Relaxed structures from a DFT study of these cases:
- a 2-atom Ir cluster on bare IrO2(110)
- a single Ir adatom on bare IrO2(110)
- a 3-atom Ir cluster on bare IrO2(110)
- a 4-atom Ir cluster on bare IrO2(110)
- a 5-atom Ir cluster on bare IrO2(110)
- a 6-atom Ir cluster on bare IrO2(110)

They can include metastable forms and reference structures, such as a clean host or a free molecule. Learned potentials proposed many of the starting structures, and made any amorphous part.

A slab (Ir42O72, net moment 2 μB), relaxed in r2SCAN+rVV10 with the first 36 atoms held:
114
Lattice="11.395 0 0 -4.3741 10.5221 0 0 0 27.2" pbc="T T F"
O 0 0 2
O 8.767 1.754 2
O 6.139 3.507 2
O 3.51 5.261 2
O 0.882 7.015 2
O -1.746 8.768 2
O 2.398 0.748 3.21
Ir 4.383 0.877 3.21
Ir 10.081 0.877 3.21
O 6.369 1.006 3.21
O -0.23 2.501 3.21
Ir 1.755 2.63 3.21
Ir 7.453 2.63 3.21
O 3.741 2.76 3.21
O 8.536 4.255 3.21
Ir -0.873 4.384 3.21
Ir 4.824 4.384 3.21
O 1.112 4.514 3.21
O 5.908 6.008 3.21
Ir 2.196 6.138 3.21
Ir 7.894 6.138 3.21
O -1.516 6.267 3.21
O 3.28 7.762 3.21
Ir -0.432 7.892 3.21
Ir 5.266 7.892 3.21
O 7.251 8.021 3.21
O 0.652 9.516 3.21
Ir -3.06 9.645 3.21
Ir 2.638 9.645 3.21
O 4.623 9.775 3.21
O 0 0 4.419
O 8.767 1.754 4.419
O 6.139 3.507 4.419
O 3.51 5.261 4.419
O 0.882 7.015 4.419
O -1.746 8.768 4.419
O 4.293 0.704 5.123
O 1.659 2.495 5.122
O -0.994 4.257 5.125
O 7.783 6.004 5.134
O 5.151 7.705 5.132
O 2.563 9.486 5.127
O 6.75 1.568 6.298
Ir 3.048 1.698 6.328
O 4.128 3.322 6.296
Ir 0.39 3.477 6.329
O 1.488 5.087 6.296
O -1.141 6.839 6.298
O 7.627 8.588 6.292
O 5.001 10.341 6.296
Ir 1.302 10.46 6.338
Ir 6.984 10.47 6.345
O 1.95 0.076 6.382
Ir 8.728 1.705 6.365
O -0.684 1.838 6.379
Ir 6.113 3.451 6.372
O 8.091 3.592 6.423
Ir 3.48 5.21 6.365
Ir 9.169 5.223 6.354
O 5.465 5.335 6.442
Ir 0.845 6.966 6.361
Ir 6.542 6.964 6.364
O 2.834 7.092 6.428
Ir -1.783 8.716 6.368
Ir 3.928 8.71 6.355
O 0.208 8.844 6.414
O 1.754 2.657 7.496
O 4.409 0.832 7.551
O -0.874 4.455 7.568
O 7.932 6.206 7.601
O 5.3 7.937 7.598
O 2.701 9.712 7.572
O 8.651 1.633 8.33
O 6.095 3.379 8.339
O 3.457 5.203 8.316
O 0.793 6.915 8.32
O -1.837 8.595 8.333
O 6.889 10.314 8.275
O 2.319 0.654 9.149
O -0.292 2.369 9.123
O 3.672 2.657 9.274
Ir 1.686 2.53 9.411
Ir 4.298 0.773 9.513
Ir 10.017 0.758 9.488
Ir 4.747 4.265 9.512
O 1.013 4.414 9.531
Ir 2.087 6.043 9.544
Ir 7.833 6.026 9.532
Ir 5.207 7.766 9.529
O 0.598 9.394 9.528
Ir 2.575 9.515 9.487
Ir -3.129 9.557 9.499
Ir 7.374 2.51 9.603
O 8.431 4.149 9.624
Ir -0.953 4.211 9.588
O 3.217 7.639 9.575
Ir -0.477 7.773 9.584
O 6.32 0.856 9.697
O 5.847 5.891 9.651
O 7.19 7.912 9.735
O 4.552 9.649 9.721
O -1.579 6.128 9.754
O 0.056 0.124 10.735
O 0.841 6.93 10.744
O 3.316 4.987 10.785
O -1.705 8.912 10.82
O 8.919 1.779 10.855
O 5.864 3.185 10.854
Ir -1.106 2.872 11.689
Ir 3.106 0.057 11.779
Ir 1.023 1.585 11.756
Ir 2.58 3.475 11.817
Ir 4.531 2.038 11.855
Ir 2.752 1.715 13.593

A slab (Ir42O72, net moment 6 μB), relaxed in r2SCAN+rVV10 with the first 36 atoms held:
114
Lattice="11.395 0 0 -4.3741 10.5221 0 0 0 27.2" pbc="T T F"
O 0 0 2
O 8.767 1.754 2
O 6.139 3.507 2
O 3.51 5.261 2
O 0.882 7.015 2
O -1.746 8.768 2
O 2.398 0.748 3.21
Ir 4.383 0.877 3.21
Ir 10.081 0.877 3.21
O 6.369 1.006 3.21
O -0.23 2.501 3.21
Ir 1.755 2.63 3.21
Ir 7.453 2.63 3.21
O 3.741 2.76 3.21
O 8.536 4.255 3.21
Ir -0.873 4.384 3.21
Ir 4.824 4.384 3.21
O 1.112 4.514 3.21
O 5.908 6.008 3.21
Ir 2.196 6.138 3.21
Ir 7.894 6.138 3.21
O -1.516 6.267 3.21
O 3.28 7.762 3.21
Ir -0.432 7.892 3.21
Ir 5.266 7.892 3.21
O 7.251 8.021 3.21
O 0.652 9.516 3.21
Ir -3.06 9.645 3.21
Ir 2.638 9.645 3.21
O 4.623 9.775 3.21
O 0 0 4.419
O 8.767 1.754 4.419
O 6.139 3.507 4.419
O 3.51 5.261 4.419
O 0.882 7.015 4.419
O -1.746 8.768 4.419
O 4.365 0.898 5.124
O 1.749 2.652 5.132
O -0.859 4.38 5.138
O 7.924 6.122 5.129
O 5.274 7.888 5.123
O 2.625 9.661 5.122
Ir 5.688 0.008 6.334
Ir 3.057 1.764 6.349
O 5.504 5.388 6.343
Ir 6.608 6.998 6.335
O 2.863 7.147 6.342
O 7.67 8.635 6.345
Ir 3.945 8.775 6.326
O 5.033 10.399 6.344
Ir 0 0.004 6.36
O 1.985 0.133 6.355
O 6.78 1.627 6.356
Ir 8.767 1.76 6.375
O -0.643 1.886 6.368
O 4.152 3.38 6.361
Ir 0.439 3.511 6.368
Ir 6.142 3.506 6.359
O 8.128 3.641 6.361
O 1.523 5.133 6.372
Ir -2.182 5.259 6.366
Ir 3.508 5.262 6.361
O -1.104 6.882 6.364
Ir 0.878 7.014 6.375
Ir -1.742 8.769 6.359
O 0.239 8.901 6.352
O 5.278 7.885 7.494
O 2.603 9.669 7.547
O 4.364 0.878 7.559
O 1.749 2.63 7.593
O -0.876 4.383 7.616
O 7.932 6.114 7.581
O 0.045 0.069 8.307
O 8.774 1.823 8.342
O 6.141 3.48 8.315
O 3.468 5.199 8.307
O 0.825 6.987 8.343
O -1.716 8.783 8.315
O 3.279 7.761 9.211
O 4.628 9.782 9.21
O 5.895 5.994 9.322
O 7.264 8.044 9.321
Ir 5.257 7.901 9.398
Ir 4.361 0.897 9.475
Ir 10.074 0.878 9.509
Ir 1.714 2.662 9.526
Ir 4.839 4.364 9.525
Ir 2.196 6.15 9.509
Ir -3.032 9.646 9.525
Ir 2.65 9.641 9.511
O 2.384 0.778 9.636
O 6.334 1.015 9.576
Ir 7.409 2.638 9.592
O 3.711 2.767 9.634
Ir -0.921 4.42 9.558
Ir -0.451 7.935 9.593
O 0.635 9.55 9.578
O -0.258 2.526 9.702
O 1.083 4.535 9.701
Ir 7.827 6.187 9.714
O 8.502 4.279 9.763
O -1.547 6.296 9.762
O 6.107 3.529 10.74
O -1.775 8.794 10.74
O 8.631 1.507 10.841
O 3.648 5.436 10.767
O 1.062 7.24 10.841
O 6.916 10.334 10.766
Ir 4.481 6.915 11.784
Ir 2.408 8.326 11.824
Ir 5.87 8.998 11.783
Ir 3.772 10.37 11.824
Ir 6.964 6.763 11.955
Ir 4.148 8.642 13.589

A slab (Ir42O72), relaxed in RPBE with the first 36 atoms held:
114
Lattice="11.395 0 0 -4.3741 10.5221 0 0 0 27.2" pbc="T T F"
O 0 0 2
O 8.767 1.754 2
O 6.139 3.507 2
O 3.51 5.261 2
O 0.882 7.015 2
O -1.746 8.768 2
O 2.398 0.748 3.21
Ir 4.383 0.877 3.21
Ir 10.081 0.877 3.21
O 6.369 1.006 3.21
O -0.23 2.501 3.21
Ir 1.755 2.63 3.21
Ir 7.453 2.63 3.21
O 3.741 2.76 3.21
O 8.536 4.255 3.21
Ir -0.873 4.384 3.21
Ir 4.824 4.384 3.21
O 1.112 4.514 3.21
O 5.908 6.008 3.21
Ir 2.196 6.138 3.21
Ir 7.894 6.138 3.21
O -1.516 6.267 3.21
O 3.28 7.762 3.21
Ir -0.432 7.892 3.21
Ir 5.266 7.892 3.21
O 7.251 8.021 3.21
O 0.652 9.516 3.21
Ir -3.06 9.645 3.21
Ir 2.638 9.645 3.21
O 4.623 9.775 3.21
O 0 0 4.419
O 8.767 1.754 4.419
O 6.139 3.507 4.419
O 3.51 5.261 4.419
O 0.882 7.015 4.419
O -1.746 8.768 4.419
O 4.476 1.086 5.163
O 1.833 2.814 5.19
O -0.747 4.574 5.201
O 8.033 6.28 5.19
O 5.423 8.057 5.163
O 2.764 9.835 5.152
O 2.906 7.187 6.332
O 0.265 8.949 6.332
Ir 0.038 0.045 6.445
Ir 5.706 0.055 6.366
O 2.014 0.185 6.356
Ir 3.078 1.813 6.418
Ir 8.802 1.807 6.429
O -0.607 1.938 6.378
Ir 6.166 3.56 6.445
O 8.162 3.69 6.378
Ir 3.548 5.308 6.449
O 5.536 5.438 6.356
Ir 6.631 7.045 6.418
Ir 0.913 7.061 6.431
Ir -1.717 8.821 6.45
Ir 3.999 8.797 6.366
O 6.808 1.677 6.458
O 4.176 3.427 6.514
Ir 0.462 3.565 6.467
O 1.559 5.179 6.536
Ir -2.142 5.303 6.467
O -1.072 6.935 6.536
O 7.7 8.678 6.514
O 5.074 10.437 6.458
O 2.599 9.588 7.53
O 4.318 0.854 7.62
O 5.27 7.823 7.62
O 1.701 2.571 7.724
O 7.859 6.065 7.724
O -0.905 4.336 7.766
O 8.912 1.971 8.431
O 0.903 7.045 8.441
O 0.141 0.145 8.492
O 6.218 3.694 8.491
O 3.614 5.372 8.499
O -1.683 8.907 8.5
O 6.45 1.133 9.242
O 4.709 9.899 9.241
Ir 2.727 9.779 9.47
Ir 4.484 1.005 9.649
O 3.357 7.895 9.581
Ir 5.346 8.033 9.649
O 0.745 9.638 9.581
Ir 10.129 0.954 9.717
Ir 1.812 2.744 9.714
Ir 7.506 2.705 9.717
Ir 7.978 6.233 9.714
Ir 2.279 6.271 9.729
Ir -0.341 8.018 9.729
O 3.788 2.889 9.754
Ir -0.805 4.486 9.773
Ir 4.903 4.495 9.819
O 7.353 8.114 9.753
Ir -2.987 9.759 9.82
O 2.47 0.875 9.924
O 1.187 4.628 9.87
O 5.999 6.124 9.923
O -1.437 6.379 9.87
O -0.169 2.588 10.006
O 8.594 4.345 10.005
O 8.632 1.551 10.95
O 1.012 7.208 11.03
O 6.075 3.251 11.062
O 6.807 10.363 11.064
O 3.594 5.597 11.171
O -1.467 8.973 11.172
Ir 5.263 8.985 11.95
Ir 3.137 10.393 11.859
Ir 5.394 1.293 11.951
Ir 1.857 8.474 12.394
Ir 3.862 7.107 12.491
Ir -0.176 9.8 12.491

A slab (Ir42O72), relaxed in PBEsol with the first 36 atoms held:
114
Lattice="11.395 0 0 -4.3741 10.5221 0 0 0 27.2" pbc="T T F"
O 0 0 2
O 8.767 1.754 2
O 6.139 3.507 2
O 3.51 5.261 2
O 0.882 7.015 2
O -1.746 8.768 2
O 2.398 0.748 3.21
Ir 4.383 0.877 3.21
Ir 10.081 0.877 3.21
O 6.369 1.006 3.21
O -0.23 2.501 3.21
Ir 1.755 2.63 3.21
Ir 7.453 2.63 3.21
O 3.741 2.76 3.21
O 8.536 4.255 3.21
Ir -0.873 4.384 3.21
Ir 4.824 4.384 3.21
O 1.112 4.514 3.21
O 5.908 6.008 3.21
Ir 2.196 6.138 3.21
Ir 7.894 6.138 3.21
O -1.516 6.267 3.21
O 3.28 7.762 3.21
Ir -0.432 7.892 3.21
Ir 5.266 7.892 3.21
O 7.251 8.021 3.21
O 0.652 9.516 3.21
Ir -3.06 9.645 3.21
Ir 2.638 9.645 3.21
O 4.623 9.775 3.21
O 0 0 4.419
O 8.767 1.754 4.419
O 6.139 3.507 4.419
O 3.51 5.261 4.419
O 0.882 7.015 4.419
O -1.746 8.768 4.419
O 4.468 1.072 5.12
O 1.833 2.81 5.144
O 8.028 6.278 5.144
O 5.413 8.045 5.121
O 2.753 9.817 5.11
O -0.74 4.584 5.152
Ir 5.708 0.057 6.285
O 2.011 0.184 6.293
Ir 3.079 1.817 6.332
O -0.609 1.937 6.307
O 8.161 3.689 6.307
O 5.536 5.435 6.294
Ir 6.634 7.048 6.332
O 2.904 7.184 6.272
Ir 4.001 8.8 6.286
O 0.262 8.947 6.272
Ir 0.039 0.048 6.378
O 6.813 1.684 6.373
Ir 8.805 1.81 6.357
O 4.179 3.433 6.437
Ir 0.465 3.568 6.375
Ir 6.168 3.562 6.378
Ir -2.141 5.306 6.375
Ir 3.551 5.309 6.383
Ir 0.913 7.061 6.364
O 7.704 8.684 6.438
Ir -1.717 8.825 6.383
O 5.078 10.445 6.373
O 1.563 5.183 6.458
O -1.071 6.94 6.458
O 2.609 9.604 7.406
O 4.321 0.859 7.494
O 5.274 7.827 7.496
O 1.692 2.559 7.588
O -0.911 4.328 7.623
O 7.852 6.052 7.589
O 8.916 1.977 8.304
O 0.905 7.05 8.318
O 0.133 0.136 8.365
O 6.213 3.682 8.364
O 3.623 5.378 8.374
O -1.682 8.918 8.375
O 6.457 1.141 9.073
O 4.711 9.907 9.072
Ir 2.733 9.791 9.3
O 3.363 7.909 9.374
O 0.754 9.651 9.376
Ir 4.486 1.014 9.462
Ir 10.137 0.97 9.538
Ir 7.516 2.718 9.538
Ir 1.821 2.759 9.533
Ir 7.987 6.249 9.533
Ir 2.287 6.284 9.549
Ir 5.35 8.038 9.463
O 3.789 2.901 9.589
Ir -0.795 4.502 9.58
Ir 4.909 4.51 9.648
Ir -0.332 8.032 9.55
O 7.362 8.12 9.591
Ir -2.977 9.773 9.649
O 2.481 0.891 9.724
O 1.191 4.639 9.687
O 6.009 6.139 9.724
O -1.431 6.389 9.688
O -0.158 2.608 9.788
O 8.607 4.363 9.787
O 8.646 1.575 10.731
O 6.075 3.244 10.843
O 1.039 7.25 10.799
O 6.802 10.365 10.845
O 3.637 5.636 10.924
O -1.447 9.027 10.927
Ir 3.184 10.467 11.63
Ir 5.477 1.35 11.7
Ir 5.287 9.097 11.699
Ir 3.904 7.216 12.149
Ir 1.909 8.547 12.08
Ir -0.091 9.868 12.158

A slab (Ir42O72, net moment 1.2 μB), relaxed in RPBE with the first 36 atoms held:
114
Lattice="11.395 0 0 -4.3741 10.5221 0 0 0 27.2" pbc="T T F"
O 0 0 2
O 8.767 1.754 2
O 6.139 3.507 2
O 3.51 5.261 2
O 0.882 7.015 2
O -1.746 8.768 2
O 2.398 0.748 3.21
Ir 4.383 0.877 3.21
Ir 10.081 0.877 3.21
O 6.369 1.006 3.21
O -0.23 2.501 3.21
Ir 1.755 2.63 3.21
Ir 7.453 2.63 3.21
O 3.741 2.76 3.21
O 8.536 4.255 3.21
Ir -0.873 4.384 3.21
Ir 4.824 4.384 3.21
O 1.112 4.514 3.21
O 5.908 6.008 3.21
Ir 2.196 6.138 3.21
Ir 7.894 6.138 3.21
O -1.516 6.267 3.21
O 3.28 7.762 3.21
Ir -0.432 7.892 3.21
Ir 5.266 7.892 3.21
O 7.251 8.021 3.21
O 0.652 9.516 3.21
Ir -3.06 9.645 3.21
Ir 2.638 9.645 3.21
O 4.623 9.775 3.21
O 0 0 4.419
O 8.767 1.754 4.419
O 6.139 3.507 4.419
O 3.51 5.261 4.419
O 0.882 7.015 4.419
O -1.746 8.768 4.419
O 4.267 0.671 5.185
O 1.633 2.451 5.183
O -1.017 4.213 5.18
O 7.772 5.983 5.189
O 5.147 7.7 5.186
O 2.539 9.46 5.181
O 6.75 1.568 6.362
Ir 3.052 1.703 6.423
Ir 8.732 1.708 6.431
O 4.129 3.322 6.362
Ir 0.393 3.482 6.419
Ir 6.115 3.455 6.438
O 1.489 5.088 6.358
Ir 3.483 5.212 6.433
Ir 9.172 5.227 6.439
O -1.14 6.839 6.358
Ir 0.848 6.971 6.427
Ir 6.545 6.968 6.45
O 7.627 8.587 6.355
Ir -1.781 8.72 6.436
Ir 3.931 8.712 6.441
O 5 10.34 6.359
Ir 1.304 10.465 6.429
Ir 6.986 10.473 6.412
O 1.953 0.081 6.472
O -0.68 1.842 6.467
O 8.095 3.596 6.503
O 5.469 5.34 6.52
O 2.838 7.096 6.508
O 0.21 8.85 6.499
O 1.772 2.687 7.63
O 4.426 0.852 7.692
O -0.875 4.464 7.69
O 7.93 6.211 7.724
O 5.298 7.931 7.726
O 2.705 9.708 7.698
O 3.474 5.222 8.44
O 0.806 6.931 8.448
O 6.892 10.322 8.396
O 8.658 1.636 8.455
O 6.109 3.402 8.464
O -1.833 8.604 8.457
O 2.334 0.672 9.326
O -0.283 2.391 9.303
O 3.686 2.679 9.489
Ir 1.697 2.55 9.589
Ir 4.316 0.792 9.707
Ir 10.032 0.778 9.664
Ir 4.768 4.289 9.688
O 1.022 4.434 9.729
Ir 2.103 6.063 9.72
Ir 7.847 6.051 9.718
Ir 5.223 7.788 9.72
O 0.616 9.415 9.722
Ir 2.595 9.536 9.669
Ir -3.117 9.577 9.67
Ir 7.393 2.531 9.773
Ir -0.944 4.234 9.778
O 8.446 4.172 9.814
O 3.233 7.659 9.782
Ir -0.464 7.792 9.761
O 6.343 0.874 9.911
O 5.861 5.91 9.854
O 7.204 7.937 9.948
O 4.57 9.669 9.939
O -1.569 6.152 9.968
O 0.072 0.141 10.944
O 3.338 5.029 11.008
O 0.856 6.954 10.954
O -1.699 8.932 11.031
O 8.941 1.796 11.069
O 5.904 3.223 11.074
Ir -1.087 2.91 11.941
Ir 3.134 0.07 12.032
Ir 1.058 1.629 11.999
Ir 4.589 2.068 12.12
Ir 2.633 3.524 12.109
Ir 2.799 1.717 13.887

A slab (Ir42O72), relaxed in PBEsol with the first 36 atoms held:
114
Lattice="11.395 0 0 -4.3741 10.5221 0 0 0 27.2" pbc="T T F"
O 0 0 2
O 8.767 1.754 2
O 6.139 3.507 2
O 3.51 5.261 2
O 0.882 7.015 2
O -1.746 8.768 2
O 2.398 0.748 3.21
Ir 4.383 0.877 3.21
Ir 10.081 0.877 3.21
O 6.369 1.006 3.21
O -0.23 2.501 3.21
Ir 1.755 2.63 3.21
Ir 7.453 2.63 3.21
O 3.741 2.76 3.21
O 8.536 4.255 3.21
Ir -0.873 4.384 3.21
Ir 4.824 4.384 3.21
O 1.112 4.514 3.21
O 5.908 6.008 3.21
Ir 2.196 6.138 3.21
Ir 7.894 6.138 3.21
O -1.516 6.267 3.21
O 3.28 7.762 3.21
Ir -0.432 7.892 3.21
Ir 5.266 7.892 3.21
O 7.251 8.021 3.21
O 0.652 9.516 3.21
Ir -3.06 9.645 3.21
Ir 2.638 9.645 3.21
O 4.623 9.775 3.21
O 0 0 4.419
O 8.767 1.754 4.419
O 6.139 3.507 4.419
O 3.51 5.261 4.419
O 0.882 7.015 4.419
O -1.746 8.768 4.419
O 4.262 0.661 5.136
O 1.628 2.449 5.137
O -1.021 4.213 5.138
O 7.769 5.976 5.145
O 5.139 7.686 5.142
O 2.536 9.45 5.137
O 6.746 1.562 6.295
Ir 3.045 1.692 6.333
O 4.124 3.316 6.292
Ir 0.385 3.471 6.335
O 1.486 5.081 6.294
O -1.143 6.834 6.295
O 7.623 8.582 6.289
O 4.997 10.335 6.293
Ir 1.3 10.453 6.339
Ir 6.981 10.464 6.348
O 1.944 0.067 6.392
Ir 8.725 1.7 6.367
O -0.69 1.828 6.388
Ir 6.108 3.444 6.373
O 8.085 3.584 6.432
Ir 3.477 5.203 6.368
Ir 9.164 5.218 6.356
O 5.461 5.328 6.448
Ir 0.843 6.961 6.363
Ir 6.538 6.958 6.364
O 2.831 7.084 6.436
Ir -1.786 8.711 6.371
Ir 3.925 8.703 6.355
O 0.203 8.836 6.425
O 1.757 2.662 7.497
O 4.41 0.827 7.553
O -0.882 4.45 7.569
O 7.927 6.208 7.593
O 5.297 7.931 7.592
O 2.705 9.709 7.566
O 8.648 1.627 8.336
O 6.097 3.384 8.345
O 3.465 5.208 8.322
O 0.798 6.915 8.326
O -1.84 8.591 8.341
O 6.887 10.308 8.283
O 2.318 0.654 9.139
O -0.293 2.365 9.114
O 3.671 2.652 9.259
Ir 1.684 2.525 9.411
Ir 4.299 0.768 9.513
Ir 10.012 0.751 9.493
Ir 4.749 4.261 9.52
O 1.006 4.409 9.534
Ir 2.089 6.038 9.549
Ir 7.831 6.022 9.538
Ir 5.208 7.761 9.539
Ir 2.577 9.509 9.495
Ir -3.13 9.554 9.509
Ir 7.373 2.505 9.61
Ir -0.957 4.209 9.586
O 8.428 4.151 9.648
O 3.223 7.638 9.611
Ir -0.478 7.768 9.589
O 0.604 9.392 9.556
O 6.32 0.845 9.712
O 5.848 5.891 9.684
O 7.187 7.906 9.749
O 4.55 9.639 9.733
O -1.584 6.12 9.76
O 0.053 0.118 10.733
O 0.839 6.925 10.742
O 8.915 1.78 10.835
O 3.3 4.968 10.78
O -1.702 8.901 10.811
O 5.854 3.161 10.851
Ir -1.091 2.85 11.677
Ir 3.075 0.053 11.763
Ir 1.009 1.591 11.754
Ir 4.521 2.026 11.836
Ir 2.576 3.458 11.808
Ir 2.756 1.694 13.58
